Relaxed structures from a DFT study of ring-C6 adsorbed on Ni/Si-terminated NiSi(111)

They can include metastable forms and reference structures, such as a clean host or a free molecule. Learned potentials proposed many of the starting structures, and made any amorphous part.

A slab (C6Ni42Si48), relaxed in rev-vdW-DF2 with the first 51 atoms held:
96
Lattice="12.2077 0 0 -3.6401 9.4845 0 0 0 22.5" pbc="T T F"
Si 10.925 0.632 6
Si 5.643 3.794 6
Si 0.36 6.955 6
Ni 10.224 2.833 6.214
Ni 4.942 5.995 6.214
Ni -0.341 9.156 6.214
Si 5.426 0.475 6.349
Si 0.144 3.637 6.349
Si 7.069 6.798 6.349
Si 1.746 1.488 6.425
Si 8.671 4.65 6.425
Si 3.389 7.811 6.425
Ni 3.874 2.291 6.56
Ni -1.409 5.453 6.56
Ni 5.516 8.614 6.56
Si 8.455 1.331 6.774
Si 3.172 4.492 6.774
Si -2.11 7.654 6.774
Ni 6.365 2.25 7.511
Ni 1.083 5.412 7.511
Ni 8.008 8.573 7.511
Ni -0.119 1.743 7.78
Ni 6.806 4.905 7.78
Ni 1.523 8.066 7.78
Si 9.998 2.662 8.517
Si 4.716 5.824 8.517
Si -0.567 8.985 8.517
Ni 2.372 1.702 8.731
Ni 9.297 4.863 8.731
Ni 4.015 8.025 8.731
Si 6.102 0.357 8.942
Si 4.499 2.505 8.866
Si 0.82 3.518 8.942
Si -0.783 5.667 8.866
Si 7.745 6.68 8.942
Si 6.142 8.828 8.866
Ni 8.229 1.16 9.077
Ni 2.947 4.321 9.077
Ni -2.336 7.483 9.077
Si 0.603 0.2 9.291
Si 7.528 3.361 9.291
Si 2.246 6.522 9.291
Ni 10.721 1.119 10.028
Ni 5.438 4.28 10.028
Ni 0.156 7.441 10.028
Ni 4.236 0.612 10.297
Ni -1.046 3.773 10.297
Ni 5.879 6.934 10.297
Si 2.147 1.531 11.033
Si 9.072 4.692 11.033
Si 3.789 7.854 11.033
Ni 6.681 0.549 11.102
Ni 1.441 3.728 11.206
Ni 8.355 6.9 11.225
Si 8.773 1.388 11.417
Si 3.601 4.533 11.425
Si -1.703 7.689 11.401
Si -0.093 5.537 11.483
Si 6.741 8.721 11.507
Si 5.202 2.37 11.612
Ni 7.323 3.267 11.61
Ni 2.032 6.36 11.625
Ni -3.298 9.48 11.611
Si -0.294 2.221 11.784
Si 1.338 8.57 11.793
Si 6.538 5.439 11.957
Ni 9.841 3.116 12.477
Ni -0.852 9.468 12.639
Ni 4.445 6.297 12.708
Ni 3.197 2.656 12.766
Ni -1.995 5.719 12.828
Ni 4.811 9.011 12.778
Ni 6.701 1.43 13.273
Si 1.213 3.496 13.579
Si 8.534 7.096 13.622
Si 8.408 4.533 13.678
Ni 0.382 5.718 13.745
Ni 7.149 8.881 13.83
Si 0.816 0.125 13.981
Si 4.349 1.083 13.965
Si 9.389 1.338 14.02
Ni -0.586 1.925 13.99
Si 2.498 6.37 14.011
Si -1.134 7.569 14.019
Ni 1.073 8.226 14
Si 4.039 4.333 14.065
Ni 6.628 6.011 14.231
Si -1.088 4.098 14.417
Si 5.19 7.72 14.635
Si 3.15 8.965 14.66
C 7.941 2.108 15.049
C 5.5 2.054 15.084
C 5.414 3.495 15.074
C 7.825 3.523 15.084
C 6.592 4.25 15.169
C 6.75 1.324 15.262

A slab (C6Ni42Si48), relaxed in rev-vdW-DF2 with the first 51 atoms held:
96
Lattice="12.2077 0 0 -3.6401 9.4845 0 0 0 22.5" pbc="T T F"
Si 10.925 0.632 6
Si 5.643 3.794 6
Si 0.36 6.955 6
Ni 10.224 2.833 6.214
Ni 4.942 5.995 6.214
Ni -0.341 9.156 6.214
Si 5.426 0.475 6.349
Si 0.144 3.637 6.349
Si 7.069 6.798 6.349
Si 1.746 1.488 6.425
Si 8.671 4.65 6.425
Si 3.389 7.811 6.425
Ni 3.874 2.291 6.56
Ni -1.409 5.453 6.56
Ni 5.516 8.614 6.56
Si 8.455 1.331 6.774
Si 3.172 4.492 6.774
Si -2.11 7.654 6.774
Ni 6.365 2.25 7.511
Ni 1.083 5.412 7.511
Ni 8.008 8.573 7.511
Ni -0.119 1.743 7.78
Ni 6.806 4.905 7.78
Ni 1.523 8.066 7.78
Si 9.998 2.662 8.517
Si 4.716 5.824 8.517
Si -0.567 8.985 8.517
Ni 2.372 1.702 8.731
Ni 9.297 4.863 8.731
Ni 4.015 8.025 8.731
Si 6.102 0.357 8.942
Si 4.499 2.505 8.866
Si 0.82 3.518 8.942
Si -0.783 5.667 8.866
Si 7.745 6.68 8.942
Si 6.142 8.828 8.866
Ni 8.229 1.16 9.077
Ni 2.947 4.321 9.077
Ni -2.336 7.483 9.077
Si 0.603 0.2 9.291
Si 7.528 3.361 9.291
Si 2.246 6.522 9.291
Ni 10.721 1.119 10.028
Ni 5.438 4.28 10.028
Ni 0.156 7.441 10.028
Ni 4.236 0.612 10.297
Ni -1.046 3.773 10.297
Ni 5.879 6.934 10.297
Si 2.147 1.531 11.033
Si 9.072 4.692 11.033
Si 3.789 7.854 11.033
Ni 1.445 3.725 11.217
Ni 8.388 6.886 11.177
Ni 6.685 0.576 11.37
Si 5.15 2.407 11.361
Si 3.576 4.513 11.412
Si -1.691 7.676 11.418
Si 8.833 1.386 11.453
Si -0.116 5.523 11.519
Si 6.829 8.705 11.464
Ni 0.384 0.022 11.589
Ni 7.339 3.196 11.562
Ni 2.032 6.334 11.617
Si -0.292 2.233 11.797
Si 6.608 5.398 11.804
Si 1.3 8.528 11.761
Ni 9.84 3.158 12.534
Ni -0.837 9.461 12.584
Ni 4.453 6.241 12.666
Ni 3.266 2.629 12.831
Ni 4.946 8.925 12.782
Ni -2.006 5.786 12.918
Ni 5.837 2.352 13.427
Si 8.197 6.893 13.492
Si 1.256 3.482 13.596
Ni 0.416 5.707 13.749
Ni 7.306 8.992 13.76
Ni 1.055 8.173 13.944
Si 3.039 9.229 13.91
Si 0.896 0.094 14
Si 9.445 1.32 14.027
Ni -0.511 1.933 14.004
Si 8.684 4.441 14.037
Ni 6.473 5.343 14.033
Si 2.535 6.396 14
Si 4.2 4.266 14.141
Si -1.136 7.598 14.076
Si 4.153 0.937 14.192
Si 5.756 7.436 14.301
Si -1.006 4.103 14.502
C 6.746 1.236 15.07
C 7.974 1.976 15.097
C 5.439 1.848 15.295
C 7.882 3.37 15.332
C 5.386 3.294 15.357
C 6.605 4.015 15.4
